Relaxed crystal structures

Bi2SnS5 (R-3m), relaxed in r2SCAN+rVV10:
{"group": "R-3m", "cell": {"a": 3.806, "c": 47.573}, "sites": [["Bi", "6c", 0, 0, 0.2089], ["Sn", "3a", 0, 0, 0], ["S", "3b", 0, 0, 0.5], ["S", "6c", 0, 0, 0.3037], ["S", "6c", 0, 0, 0.4244]]}

Bi2SnS5 (Pbam), relaxed in r2SCAN+rVV10:
{"group": "Pbam", "cell": {"a": 11.285, "b": 8.27, "c": 3.897}, "sites": [["Bi", "4h", 0.3214, -0.0116, 0.5], ["Sn", "2a", 0, 0, 0], ["S", "2c", 0, 0.5, 0], ["S", "4h", 0.0914, 0.164, 0.5], ["S", "4g", 0.3104, 0.3298, 0]]}

Bi2SnS5 (C2/m), relaxed in r2SCAN+rVV10:
{"group": "C2/m", "cell": {"a": 20.209, "b": 3.796, "c": 11.679, "beta": 119.36}, "sites": [["Bi", "4i", 0.4271, 0, 0.3036], ["Bi", "4i", 0.3271, 0.5, 0.9487], ["Sn", "4i", 0.6614, 0.5, 0.3894], ["S", "4i", 0.5368, 0.5, 0.4029], ["S", "4i", 0.4325, 0, 0.0873], ["S", "4i", 0.302, 0.5, 0.1508], ["S", "4i", 0.626, 0, 0.2267], ["S", "4i", 0.701, 0, 0.5671]]}

Bi2SnS5 (P21/m), relaxed in r2SCAN+rVV10:
{"group": "P2_1/m", "cell": {"a": 7.018, "b": 3.861, "c": 16.128, "beta": 99.73}, "sites": [["Bi", "2e", 0.1734, 0.25, 0.2251], ["Bi", "2e", 0.2567, 0.75, 0.0054], ["Sn", "2e", 0.0522, 0.75, 0.4094], ["S", "2e", 0.3387, 0.75, 0.3308], ["S", "2e", 0.4567, 0.25, 0.1025], ["S", "2e", 0.97, 0.75, 0.1051], ["S", "2e", 0.884, 0.25, 0.3133], ["S", "2e", 0.2196, 0.25, 0.5054]]}

Bi2SnS5 (C2/m), relaxed in r2SCAN+rVV10:
{"group": "C2/m", "cell": {"a": 87.276, "b": 3.843, "c": 11.823, "beta": 86.25}, "sites": [["Bi", "4i", 0.208, 0, 0.0402], ["Bi", "4i", 0.2457, 0.5, 0.1587], ["Bi", "4i", 0.1628, 0.5, 1.0136], ["Bi", "4i", 0.1272, 0, 0.8788], ["Bi", "4i", 0.0757, 0, 0.023], ["Bi", "4i", 0.1122, 0.5, 0.1767], ["Bi", "4i", 0.228, 0, 0.529], ["Bi", "4i", 0.1902, 0.5, 0.687], ["Bi", "4i", 0.1458, 0.5, 0.521], ["Bi", "4i", 0.1829, 0, 0.3685], ["Sn", "2a", 0, 0, 0], ["Sn", "2d", 0, 0.5, 0.5], ["Sn", "4i", 0.0364, 0.5, 0.0031], ["Sn", "4i", 0.1059, 0, 0.5624], ["Sn", "4i", 0.0698, 0.5, 0.5532], ["Sn", "4i", 0.0349, 0, 0.5244], ["S", "4i", 0.1924, 0.5, 0.1514], ["S", "4i", 0.225, 0, 0.2245], ["S", "4i", 0.2334, 0.5, 0.9631], ["S", "4i", 0.1799, 0, 0.9091], ["S", "4i", 0.1488, 0.5, 0.8229], ["S", "4i", 0.1372, 0, 0.0813], ["S", "4i", 0.0598, 0.5, 0.1335], ["S", "4i", 0.0914, 0, 0.2151], ["S", "4i", 0.1047, 0.5, 0.9697], ["S", "4i", 0.0493, 0, 0.8891], ["S", "4i", 0.023, 0, 0.1257], ["S", "4i", 0.0133, 0.5, 0.881], ["S", "4i", 0.2434, 0.5, 0.6281], ["S", "4i", 0.2109, 0, 0.729], ["S", "4i", 0.2027, 0.5, 0.4778], ["S", "4i", 0.1294, 0, 0.4206], ["S", "4i", 0.1619, 0.5, 0.3229], ["S", "4i", 0.1697, 0, 0.5755], ["S", "4i", 0.1166, 0.5, 0.6783], ["S", "4i", 0.0956, 0.5, 0.4414], ["S", "4i", 0.0803, 0, 0.6797], ["S", "4i", 0.0612, 0, 0.4218], ["S", "4i", 0.0438, 0.5, 0.6558], ["S", "4i", 0.0262, 0.5, 0.3935], ["S", "4i", 0.0089, 0, 0.6304]]}

Bi2SnS5 (P21/m), relaxed in r2SCAN+rVV10:
{"group": "P2_1/m", "cell": {"a": 16.045, "b": 3.843, "c": 34.701, "beta": 47.83}, "sites": [["Bi", "2e", 0.9687, 0.75, 0.9553], ["Bi", "2e", 0.8236, 0.25, 0.9081], ["Bi", "2e", -0.0168, 0.25, 0.7405], ["Bi", "2e", 0.1314, 0.75, 0.7869], ["Bi", "2e", 0.5092, 0.25, 0.9403], ["Bi", "2e", 0.6475, 0.75, 0.8029], ["Bi", "2e", 0.4768, 0.75, 0.7405], ["Bi", "2e", 0.3347, 0.25, 0.8776], ["Sn", "2e", 0.9778, 0.75, 0.6421], ["Sn", "2e", 0.9923, 0.25, 0.5475], ["Sn", "2e", 0.5244, 0.25, 0.6277], ["Sn", "2e", 0.5138, 0.75, 0.5404], ["S", "2e", 0.8708, 0.25, 0.0277], ["S", "2e", 0.7728, 0.75, 0.9771], ["S", "2e", 0.0264, 0.25, 0.875], ["S", "2e", 0.0946, 0.75, 0.6675], ["S", "2e", 0.1735, 0.25, 0.7223], ["S", "2e", 0.9278, 0.75, 0.823], ["S", "2e", 0.852, 0.25, 0.7071], ["S", "2e", 0.1039, 0.25, 0.5756], ["S", "2e", 0.8664, 0.75, 0.6145], ["S", "2e", 0.1181, 0.75, 0.481], ["S", "2e", 0.617, 0.75, 0.9451], ["S", "2e", 0.7002, 0.25, 0.8386], ["S", "2e", 0.447, 0.75, 0.8957], ["S", "2e", 0.3752, 0.25, 0.7307], ["S", "2e", 0.2798, 0.75, 0.8425], ["S", "2e", 0.5379, 0.25, 0.7839], ["S", "2e", 0.6316, 0.75, 0.6267], ["S", "2e", 0.401, 0.75, 0.6366], ["S", "2e", 0.6384, 0.25, 0.5301], ["S", "2e", 0.3825, 0.25, 0.5549]]}

Bi2SnS5 (P21/m), relaxed in r2SCAN+rVV10:
{"group": "P2_1/m", "cell": {"a": 16.619, "b": 3.851, "c": 17.402, "beta": 46.52}, "sites": [["Bi", "2e", 0.9787, 0.25, 0.8041], ["Bi", "2e", 0.1472, 0.75, 0.8657], ["Bi", "2e", 0.4924, 0.75, 0.7935], ["Bi", "2e", 0.3479, 0.25, 0.0747], ["Sn", "2e", 0.9806, 0.75, 0.6014], ["Sn", "2e", 0.5262, 0.25, 0.5753], ["S", "2e", 0.0879, 0.75, 0.6551], ["S", "2e", 0.1751, 0.25, 0.7432], ["S", "2e", 0.94, 0.75, 0.96], ["S", "2e", 0.8533, 0.25, 0.7323], ["S", "2e", 0.1125, 0.25, 0.4669], ["S", "2e", 0.3889, 0.25, 0.7823], ["S", "2e", 0.3003, 0.75, 0.0003], ["S", "2e", 0.5496, 0.25, 0.8844], ["S", "2e", 0.6389, 0.75, 0.5589], ["S", "2e", 0.3951, 0.75, 0.612]]}

Bi2SnS5 (Pmn21), relaxed in r2SCAN+rVV10:
{"group": "Pmn2_1", "cell": {"a": 3.842, "b": 35.349, "c": 12.106}, "sites": [["Bi", "2a", 0, 0.0876, 0.694], ["Bi", "2a", 0.5, 0.0693, 0.3132], ["Bi", "2a", 0.5, 0.1287, 0.9769], ["Bi", "2a", 0, 0.0269, 0.0312], ["Bi", "2a", 0, 0.2452, 0.8605], ["Bi", "2a", 0.5, 0.2269, 0.2007], ["Bi", "2a", 0.5, 0.2827, 0.5559], ["Bi", "2a", 0, 0.185, 0.4792], ["Sn", "2a", 0, 0.4164, 0.6699], ["Sn", "2a", 0.5, 0.4165, 0.919], ["Sn", "2a", 0, 0.4128, 0.1674], ["Sn", "2a", 0.5, 0.4141, 0.4172], ["S", "2a", 0.5, 0.1165, 0.5721], ["S", "2a", 0, 0.0404, 0.4352], ["S", "2a", 0, 0.1477, 0.8234], ["S", "2a", 0.5, 0.0084, 0.1862], ["S", "2a", 0.5, 0.0623, 0.8839], ["S", "2a", 0, 0.0934, 0.1247], ["S", "2a", 0.5, 0.2811, 0.9581], ["S", "2a", 0, 0.1979, 0.0741], ["S", "2a", 0, 0.2995, 0.7025], ["S", "2a", 0.5, 0.166, 0.3191], ["S", "2a", 0.5, 0.2154, 0.628], ["S", "2a", 0, 0.2519, 0.3863], ["S", "2a", 0.5, 0.3757, 0.7511], ["S", "2a", 0, 0.3732, 0.5022], ["S", "2a", 0.5, 0.3713, 0.2513], ["S", "2a", 0, 0.3735, -0.0029], ["S", "2a", 0, 0.4583, 0.838], ["S", "2a", 0.5, 0.4555, 0.0905], ["S", "2a", 0, 0.4547, 0.3345], ["S", "2a", 0.5, 0.4567, 0.5829]]}

Bi2HfS5 (Pnma), no spin, relaxed in r2SCAN+rVV10:
{"group": "Pnma", "cell": {"a": 11.604, "b": 7.954, "c": 7.501}, "sites": [["Bi", "8d", 0.1796, 0.9898, -0.0063], ["Hf", "4c", 0.0029, 0.25, 0.5797], ["S", "8d", 0.4159, 0.0355, 0.1585], ["S", "4c", 0.1807, 0.25, 0.3499], ["S", "4c", 0.5028, 0.25, 0.5644], ["S", "4c", 0.2914, 0.25, 0.8189]]}

Bi2SnS5 (Pnma), relaxed in r2SCAN+rVV10:
{"group": "Pnma", "cell": {"a": 11.503, "b": 3.876, "c": 17.601}, "sites": [["Bi", "4c", 0.9022, 0.25, 0.1879], ["Bi", "4c", 0.1432, 0.75, 0.0603], ["Sn", "4c", 0.0309, 0.75, 0.408], ["S", "4c", 0.8934, 0.75, 0.2935], ["S", "4c", 0.1315, 0.25, 0.1673], ["S", "4c", 0.9145, 0.75, 0.0623], ["S", "4c", 0.1565, 0.25, 0.3686], ["S", "4c", 0.8876, 0.25, 0.4574]]}

Bi2SnS5 (P21/m), relaxed in r2SCAN:
{"group": "P2_1/m", "cell": {"a": 7.312, "b": 3.881, "c": 16.163, "beta": 98.93}, "sites": [["Bi", "2e", 0.1714, 0.25, 0.2244], ["Bi", "2e", 0.2541, 0.75, 0.0028], ["Sn", "2e", 0.0533, 0.75, 0.4095], ["S", "2e", 0.3272, 0.75, 0.3299], ["S", "2e", 0.4417, 0.25, 0.0974], ["S", "2e", 0.9827, 0.75, 0.1035], ["S", "2e", 0.8947, 0.25, 0.314], ["S", "2e", 0.2098, 0.25, 0.5054]]}

Bi2SnS5 (P21/m), relaxed in r2SCAN:
{"group": "P2_1/m", "cell": {"a": 16.353, "b": 3.857, "c": 34.911, "beta": 48.84}, "sites": [["Bi", "2e", 0.9622, 0.75, 0.9579], ["Bi", "2e", 0.8242, 0.25, 0.9085], ["Bi", "2e", 0.9765, 0.25, 0.7419], ["Bi", "2e", 0.1187, 0.75, 0.79], ["Bi", "2e", 0.5141, 0.25, 0.9388], ["Bi", "2e", 0.6377, 0.75, 0.8051], ["Bi", "2e", 0.4662, 0.75, 0.7427], ["Bi", "2e", 0.3366, 0.25, 0.8766], ["Sn", "2e", 0.9665, 0.75, 0.6449], ["Sn", "2e", 0.9894, 0.25, 0.5481], ["Sn", "2e", 0.5137, 0.25, 0.6308], ["Sn", "2e", 0.5085, 0.75, 0.5421], ["S", "2e", 0.8723, 0.25, 0.0278], ["S", "2e", 0.7746, 0.75, 0.9763], ["S", "2e", 0.0201, 0.25, 0.8765], ["S", "2e", 0.0809, 0.75, 0.6711], ["S", "2e", 0.161, 0.25, 0.7258], ["S", "2e", 0.9222, 0.75, 0.8245], ["S", "2e", 0.8464, 0.25, 0.7082], ["S", "2e", 0.0909, 0.25, 0.5803], ["S", "2e", 0.8656, 0.75, 0.6128], ["S", "2e", 0.1129, 0.75, 0.4836], ["S", "2e", 0.6156, 0.75, 0.9457], ["S", "2e", 0.693, 0.25, 0.8393], ["S", "2e", 0.4467, 0.75, 0.8955], ["S", "2e", 0.3686, 0.25, 0.732], ["S", "2e", 0.2798, 0.75, 0.8431], ["S", "2e", 0.5308, 0.25, 0.7855], ["S", "2e", 0.6166, 0.75, 0.6315], ["S", "2e", 0.3953, 0.75, 0.6373], ["S", "2e", 0.6269, 0.25, 0.5349], ["S", "2e", 0.3854, 0.25, 0.5523]]}

Bi2SnS5 (C2/m), relaxed in r2SCAN+rVV10:
{"group": "C2/m", "cell": {"a": 19.821, "b": 3.891, "c": 11.492, "beta": 119.12}, "sites": [["Bi", "4i", 0.0478, 0, 0.2597], ["Bi", "4i", 0.2997, 0, 0.395], ["Sn", "4i", 0.344, 0, 0.0443], ["S", "4i", 0.0933, 0, 0.5173], ["S", "4i", 0.1063, 0, 0.0353], ["S", "4i", 0.2098, 0, 0.8533], ["S", "4i", 0.3223, 0, 0.6402], ["S", "4i", 0.4576, 0, 0.2749]]}

Bi2SnS5 (C2/m), relaxed in r2SCAN:
{"group": "C2/m", "cell": {"a": 20.032, "b": 3.905, "c": 11.676, "beta": 119.44}, "sites": [["Bi", "4i", 0.0469, 0, 0.2603], ["Bi", "4i", 0.2997, 0, 0.3987], ["Sn", "4i", 0.3431, 0, 0.0443], ["S", "4i", 0.094, 0, 0.5153], ["S", "4i", 0.107, 0, 0.0326], ["S", "4i", 0.2094, 0, 0.8547], ["S", "4i", 0.3221, 0, 0.6391], ["S", "4i", 0.4578, 0, 0.2731]]}
